Relaxed surfaces of K2TiSi3O9 (P63/m)

Miller indices refer to the conventional cell with roughly a = 6.8 Å, c = 9.9 Å. A slab's termination, or an adsorbate's site, needn't be the most stable one. Unless it was free, the lattice is the bulk crystal's, which may come from another functional.

A (10-10) slab (8 K, 36 O, 12 Si and 4 Ti atoms), relaxed in r2SCAN:
60
Lattice="6.7728 0 0 0 9.9649 0 0 0 27.1236" pbc="T T F"
O 5.114 7.474 8.013
O 0.037 2.491 8.64
K 0.051 5.534 8.674
Si 3.746 7.474 8.737
K 0.051 9.413 8.674
O 2.906 6.145 9.035
O 2.906 8.802 9.035
O 4.578 1.14 9.422
O 4.578 3.842 9.422
Si 5.411 2.491 9.595
Si 1.037 2.491 9.988
O 1.837 1.123 10.185
O 1.837 3.859 10.185
Ti 3.422 0.048 10.512
Ti 3.422 4.934 10.512
O 4.961 6.121 10.764
O 4.961 8.826 10.764
O 6.425 2.491 10.961
O 0.363 7.474 11.061
Si 5.529 7.474 11.392
O 2.474 6.086 11.816
O 2.474 8.861 11.816
Si 1.705 7.474 12.002
O 3.939 1.118 12.062
O 3.939 3.865 12.062
K 6.748 0.536 12.746
K 6.748 4.447 12.746
Si 3.707 2.491 12.842
O 5.367 7.474 13.028
O 2.213 2.491 13.541
O 1.174 7.474 13.582
O 4.792 2.491 14.096
Si 6.452 7.474 14.281
K 3.411 5.518 14.378
K 3.411 9.429 14.378
Si 1.682 2.491 15.122
O 6.22 6.1 15.062
O 6.22 8.847 15.062
O 0.912 1.104 15.308
O 0.912 3.878 15.308
Si 4.631 2.491 15.732
O 3.024 2.491 16.063
O 3.735 7.474 16.163
O 5.198 1.138 16.359
O 5.198 3.844 16.359
Ti 6.737 5.031 16.611
Ti 6.737 9.917 16.611
O 1.549 6.106 16.939
O 1.549 8.842 16.939
Si 2.349 7.474 17.136
Si 4.749 7.474 17.528
O 5.581 6.122 17.702
O 5.581 8.825 17.702
O 0.48 1.163 18.088
O 0.48 3.82 18.088
Si 6.413 2.491 18.387
K 3.335 0.552 18.45
K 3.335 4.43 18.45
O 3.35 7.474 18.483
O 5.046 2.491 19.111

A (10-11) slab (12 K, 54 O, 18 Si and 6 Ti atoms), relaxed in r2SCAN with the first 38 atoms held:
90
Lattice="6.7728 0 0 3.3864 11.563 0 0 0 30.4543" pbc="T T F"
O 5.68 9.289 12.35
K 3.386 11.416 12.565
O 7.146 3.223 12.835
O 2.502 1.609 12.876
O 8.238 8.962 12.907
Si 5.51 3.09 13.06
O 4.271 7.254 13.107
O 4.982 4.595 13.204
Si 1.685 2.72 13.689
Ti 3.386 5.612 13.686
Si 5.088 8.504 13.684
O 8.563 6.63 14.169
O 2.502 3.97 14.265
Si 8.036 8.134 14.313
O 5.307 2.263 14.466
O 6.4 8.002 14.538
O 4.271 9.615 14.497
K 6.773 11.372 14.808
O 1.093 1.935 15.022
O 6.062 0.036 15.548
O 4.098 5.852 15.489
Si 6.351 1.61 15.574
O 8.563 8.991 15.558
K 6.773 5.095 15.65
Ti 3.386 9.906 16.214
K 3.386 3.155 16.777
O 6.062 2.397 16.938
Si 3.808 6.639 16.853
O 4.098 8.213 16.879
O 4.982 10.822 16.869
O 2.294 6.314 17.405
K 6.773 8.44 17.62
O 3.759 0.247 17.89
O 9.274 10.197 17.93
O 4.852 5.986 17.962
Si 2.123 0.115 18.114
O 7.658 4.279 18.162
O 1.596 1.62 18.259
O 3.515 5.979 7.585
O 6.218 5.029 7.812
O 8.027 7.496 7.9
Si 2.029 6.18 8.145
O 6.768 0.321 8.226
O 7.942 10.151 8.18
Si 5.036 5.861 8.413
Ti 6.751 8.805 8.745
O 5.447 7.388 8.807
O 5.339 10.002 8.842
Si 8.765 11.282 8.968
K 6.659 2.884 9.314
Si 4.387 11.183 9.358
O 4.477 0.921 9.525
O 1.843 5.335 9.487
O 4.474 5.194 9.865
O 9.787 10.548 10.119
O 1.743 0.632 10.342
O 2.825 3.094 10.43
Si 3.047 4.665 10.483
O 7.374 8.739 10.471
K 3.474 8.033 10.692
Ti 3.411 1.38 11.082
K 6.767 6.002 11.718
O 4.981 2.244 11.815
Si 7.186 9.626 11.832
O 7.41 11.187 11.8
O 2.719 5.404 11.867
Ti 6.732 2.627 18.74
Si 1.695 5.536 18.719
Si 8.447 11.295 18.768
O 4.942 3.49 18.937
Si 4.597 5.007 19.249
O 5.927 0.973 19.339
O 5.34 10.689 19.431
O 7.665 6.692 19.492
O 2.997 5.102 19.628
K 3.532 8.592 19.832
O 7.86 10.521 20.099
O 7.083 3.28 20.568
O 5.395 5.502 20.561
K 3.427 2.176 20.841
Si 6.33 10.345 20.755
O 6.156 8.725 21.033
Ti 7.296 7.179 21.269
Si 6.237 4.344 21.523
O 8.777 7.727 21.82
K 6.855 0.789 21.904
O 5.981 11.383 21.879
O 7.247 5.469 22.187
O 5.167 3.595 22.405
K 3.197 5.463 22.636

A (10-11) slab (24 K, 108 O, 36 Si and 12 Ti atoms), relaxed in r2SCAN with the first 76 atoms held:
180
Lattice="12.0486 0 0 3.8072 12.9997 0 0 0 30.4543" pbc="T T F"
O 11.126 4.938 12.35
O 13.029 11.437 12.35
K 11.907 0.041 12.565
K 13.811 6.541 12.565
O 4.892 5.236 12.835
O 6.795 11.736 12.835
O 10.092 2.575 12.907
O 2.745 3.647 12.876
O 11.996 9.075 12.907
O 4.648 10.147 12.876
Si 3.321 0.344 13.06
O 7.665 0.362 13.107
Si 5.225 6.844 13.06
O 9.569 6.862 13.107
O 4.913 0.427 13.204
O 6.817 6.927 13.204
Ti 6.338 1.673 13.686
Si 4.041 4.118 13.689
Si 10.539 5.726 13.684
Ti 8.241 8.172 13.686
Si 5.944 10.618 13.689
Si 12.442 12.226 13.684
O 7.763 2.918 14.169
O 9.666 9.418 14.169
O 5.011 2.983 14.265
Si 9.355 3.001 14.313
O 6.914 9.483 14.265
Si 11.258 9.501 14.313
O 2.583 0.77 14.466
O 9.688 4.609 14.538
O 11.835 6.198 14.497
O 4.487 7.27 14.466
O 11.591 11.108 14.538
O 13.738 12.698 14.497
K 12.817 3.304 14.808
K 14.721 9.803 14.808
O 3.454 4.907 15.022
O 5.357 11.407 15.022
O 0.235 0.672 15.548
O 6.368 0.923 15.489
O 2.138 7.172 15.548
O 8.272 7.422 15.489
O 10.029 2.255 15.558
Si 3.567 6.452 15.574
O 11.932 8.754 15.558
Si 5.471 12.952 15.574
K 6.793 5.068 15.65
K 8.697 11.568 15.65
Ti 10.459 0.466 16.214
Ti 12.362 6.965 16.214
K 3.979 2.363 16.777
K 5.883 8.863 16.777
O 2.5 0.009 16.938
O 8.634 0.259 16.879
Si 7.205 0.979 16.853
O 12.792 5.177 16.869
O 4.404 6.509 16.938
O 10.538 6.759 16.879
Si 9.108 7.479 16.853
O 14.696 11.676 16.869
O 7.318 2.524 17.405
O 9.222 9.024 17.405
K 10.004 4.128 17.62
K 11.907 10.627 17.62
O 10.986 1.233 17.93
O 1.085 2.823 17.89
O 12.89 7.733 17.93
O 2.988 9.322 17.89
O 6.285 0.161 17.962
O 8.189 6.661 17.962
Si 1.417 4.43 18.114
Si 3.321 10.93 18.114
O 5.761 4.448 18.162
O 7.665 10.948 18.162
O 3.009 4.513 18.259
O 4.913 11.013 18.259
O 6.693 0.99 7.543
O 6.84 6.358 7.547
O 8.593 8.503 7.614
O 8.635 3.051 7.826
O 8.997 11.576 7.806
Si 7.278 2.382 8.084
O 10.789 9.743 8.068
O 11.26 2.63 8.226
O 2.207 6.382 8.241
Si 8.083 6.976 8.231
O 13.359 9.026 8.174
Si 9.202 9.908 8.199
O 4.073 12.99 8.197
O 9.293 5.82 8.504
Si 9.915 12.736 8.545
Ti 10.268 4.182 8.7
O 13.754 11.684 8.749
Ti 12.34 10.451 8.804
O 11.829 5.147 8.895
Si 12.123 1.482 8.96
K 4.821 5.992 8.973
Si 14.129 7.889 8.991
O 11.187 12.095 9.239
O 6.391 2.935 9.281
Si 15.161 12.193 9.311
Si 13.277 5.655 9.381
O 1.507 1.963 9.503
O 3.487 8.4 9.558
K 6.437 12.237 9.618
O 5.261 0.588 9.698
O 8.524 9.993 9.695
O 7.765 7.443 9.838
O 11.156 0.681 10.114
O 13.111 7.155 10.136
O 3.865 11.157 10.276
Si 5.392 2.116 10.389
O 4.016 2.896 10.385
O 1.957 4.636 10.361
O 10.013 3.6 10.457
Si 7.535 8.918 10.506
O 6.034 9.481 10.454
O 12.163 9.841 10.497
K 10.526 7.491 10.603
K 8.674 0.949 10.785
Ti 2.222 2.847 11.071
Ti 4.219 9.34 11.086
K 7.591 4.892 11.599
O 6.27 2.205 11.733
O 12.396 2.746 11.725
O 2.633 1.084 11.822
Si 10.969 3.426 11.792
O 4.597 7.603 11.808
K 9.679 11.282 11.847
O 8.233 8.93 11.947
O 14.433 9.233 11.891
Si 12.995 9.874 11.88
Si 6.739 3.318 18.72
Ti 4.436 5.802 18.74
Si 8.643 9.816 18.719
Ti 6.34 12.3 18.741
Si 12.273 1.719 18.769
Si 14.176 8.219 18.768
O 3.864 0.776 18.936
O 5.768 7.275 18.938
Si 5.416 0.681 19.249
Si 7.321 7.18 19.248
O 1.172 0.539 19.339
O 3.075 7.039 19.339
O 12.565 4.87 19.431
O 14.468 11.371 19.43
O 8.075 3.762 19.492
O 9.977 10.264 19.492
O 5.958 2.189 19.628
O 7.861 8.689 19.629
K 9.159 0.695 19.837
K 11.058 7.194 19.828
O 11.695 2.499 20.1
O 13.601 8.999 20.1
O 4.964 5.279 20.567
O 7.571 6.275 20.562
O 6.868 11.781 20.567
O 9.475 12.776 20.562
K 3.03 2.602 20.841
Si 11.956 4.017 20.755
K 4.932 9.099 20.841
Si 13.86 10.517 20.755
O 10.449 4.64 21.032
O 12.353 11.14 21.031
Ti 8.646 3.98 21.269
Ti 10.55 10.479 21.268
Si 6.222 5.792 21.523
Si 8.126 12.292 21.524
O 8.756 2.406 21.821
O 10.66 8.903 21.818
O 13.049 4.06 21.88
K 2.636 6.202 21.904
O 14.954 10.563 21.879
K 4.543 12.702 21.906
O 7.018 4.507 22.186
O 8.922 11.007 22.186
O 3.901 0.53 22.406
O 5.804 7.029 22.406
K 6.25 1.894 22.64
K 8.153 8.392 22.636
